Relaxed structures: P31c Si3N4(10-10) on P63/mmc AgCoO2(0001)

2 cells of Si3N4(10-10) on 12 of AgCoO2(0001), with [0001] along [11-20]; the film is strained by +1.6% and −4.3% in the plane and +1.0% along its normal. The learned potential PET-MAD placed the film on the substrate, for up to three pairs of terminations. DFT then relaxed up to 6 Å on each side of the interface, with the rest of the substrate held and the rest of the film rigid, and the same atoms of each slab alone.

The strained slab of P31c Si3N4(10-10) alone (96 N and 72 Si atoms), relaxed in r2SCAN+rVV10:
168
Lattice="5.7059 0 0 0 14.8242 0 0 0 33.6" pbc="T T F"
N 1.149 2.986 6.543
N 1.147 10.398 6.543
N 1.958 0.243 6.639
N 1.96 7.657 6.639
N 3.316 5.047 7.072
N 3.315 12.458 7.072
Si 1.056 1.461 7.2
Si 1.054 8.872 7.199
Si 2.29 3.762 7.386
Si 2.289 11.173 7.386
Si 2.256 6.433 7.695
Si 2.256 13.845 7.695
Si 4.685 5.44 8.306
Si 4.685 12.852 8.306
N 0.616 6.145 8.569
N 0.616 13.556 8.569
N 0.268 1.425 8.757
N 0.268 8.838 8.757
N 3.538 6.611 8.879
N 3.538 14.023 8.879
N 2.058 3.504 9.065
N 2.058 10.916 9.065
N 4.803 3.993 9.261
N 4.803 11.405 9.261
Si 0.464 2.963 9.547
Si 0.464 10.375 9.547
Si 0.447 0.032 9.822
Si 0.447 7.444 9.822
Si 3.329 3.811 10.166
Si 3.329 11.223 10.165
Si 3.318 6.733 10.541
Si 3.318 14.145 10.541
N 1.923 0.297 10.774
N 1.923 7.708 10.774
N 4.904 7.245 11.07
N 4.903 14.657 11.07
N 0.642 2.631 11.239
N 3.013 5.152 11.165
N 0.642 10.043 11.239
N 3.013 12.564 11.165
N 3.519 2.564 11.317
N 3.519 9.976 11.317
Si 2.056 1.734 11.714
Si 2.056 9.146 11.714
Si 4.969 2.685 12.26
Si 4.969 10.098 12.26
Si 3.305 4.903 12.839
Si 4.99 7.266 12.825
Si 3.305 12.315 12.839
Si 4.99 14.678 12.825
N 4.861 4.168 13.11
N 4.861 11.58 13.11
N 4.997 1.448 13.416
N 2.143 1.45 13.412
N 0.689 6.505 13.435
N 3.541 6.507 13.392
N 2.143 8.863 13.412
N 4.997 8.86 13.416
N 0.689 13.917 13.435
N 3.541 13.919 13.392
N 2.009 4.17 13.72
N 2.009 11.582 13.72
Si 0.451 4.904 13.991
Si 2.135 7.268 14.002
Si 0.451 12.316 13.991
Si 2.135 14.68 14.002
Si 2.141 2.692 14.577
Si 2.141 10.104 14.577
Si 4.981 1.751 15.106
Si 4.981 9.163 15.106
N 0.709 2.583 15.552
N 3.548 2.625 15.568
N 0.709 9.995 15.552
N 3.548 10.037 15.568
N 0.145 5.121 15.678
N 2.042 7.208 15.741
N 0.145 12.533 15.678
N 2.042 14.62 15.741
N 4.874 0.319 16.054
N 4.874 7.731 16.054
Si 0.491 6.662 16.34
Si 0.491 14.075 16.34
Si 0.486 3.816 16.745
Si 0.486 11.229 16.745
Si 3.341 0.11 16.855
Si 3.341 7.523 16.855
Si 3.342 2.956 17.261
Si 3.342 10.368 17.261
N 2.02 4.026 17.545
N 2.02 11.438 17.545
N 3 1.414 17.922
N 4.895 3.502 17.859
N 3 8.826 17.922
N 4.895 10.914 17.859
N 0.697 6.332 18.033
N 3.565 6.287 18.047
N 0.697 13.744 18.033
N 3.565 13.699 18.047
Si 2.131 5.457 18.493
Si 2.131 12.869 18.493
Si 4.996 6.397 19.024
Si 4.996 13.809 19.024
Si 3.305 1.197 19.611
Si 4.99 3.56 19.597
Si 3.305 8.609 19.611
Si 4.99 10.972 19.597
N 4.861 0.462 19.882
N 4.861 7.874 19.882
N 0.689 2.798 20.207
N 3.541 2.801 20.164
N 2.143 5.157 20.184
N 4.997 5.154 20.189
N 0.689 10.211 20.207
N 3.541 10.213 20.164
N 2.143 12.569 20.184
N 4.997 12.567 20.189
N 2.009 0.464 20.492
N 2.009 7.876 20.492
Si 0.451 1.197 20.763
Si 2.135 3.562 20.774
Si 0.451 8.61 20.763
Si 2.135 10.974 20.774
Si 2.141 6.398 21.349
Si 2.141 13.81 21.349
Si 4.929 5.439 21.884
Si 4.929 12.851 21.884
N 0.683 6.272 22.28
N 0.683 13.684 22.28
N 0.15 1.446 22.433
N 3.52 6.341 22.358
N 0.15 8.859 22.433
N 3.52 13.753 22.358
N 2.056 3.536 22.526
N 2.056 10.948 22.526
N 4.787 4.005 22.822
N 4.787 11.417 22.822
Si 0.473 3.025 23.056
Si 0.473 10.438 23.056
Si 0.487 0.105 23.429
Si 0.487 7.517 23.429
Si 3.31 3.74 23.774
Si 3.31 11.152 23.774
Si 3.33 6.673 24.05
Si 3.33 14.085 24.05
N 1.965 0.298 24.315
N 1.965 7.71 24.315
N 4.927 7.205 24.532
N 4.927 14.617 24.532
N 0.698 2.902 24.717
N 0.698 10.314 24.717
N 3.123 5.136 24.827
N 3.123 12.548 24.827
N 3.485 2.441 25.02
N 3.485 9.853 25.02
Si 1.851 1.736 25.276
Si 1.851 9.148 25.276
Si 5.121 2.729 25.902
Si 5.121 10.141 25.902
Si 5.14 0.059 26.211
Si 5.14 7.471 26.211
Si 3.899 5.175 26.392
Si 3.899 12.588 26.392
N 0.468 1.339 26.529
N 0.468 8.751 26.529
N 4.833 3.973 26.933
N 4.833 11.385 26.933
N 3.979 6.712 27.045
N 3.979 14.124 27.045
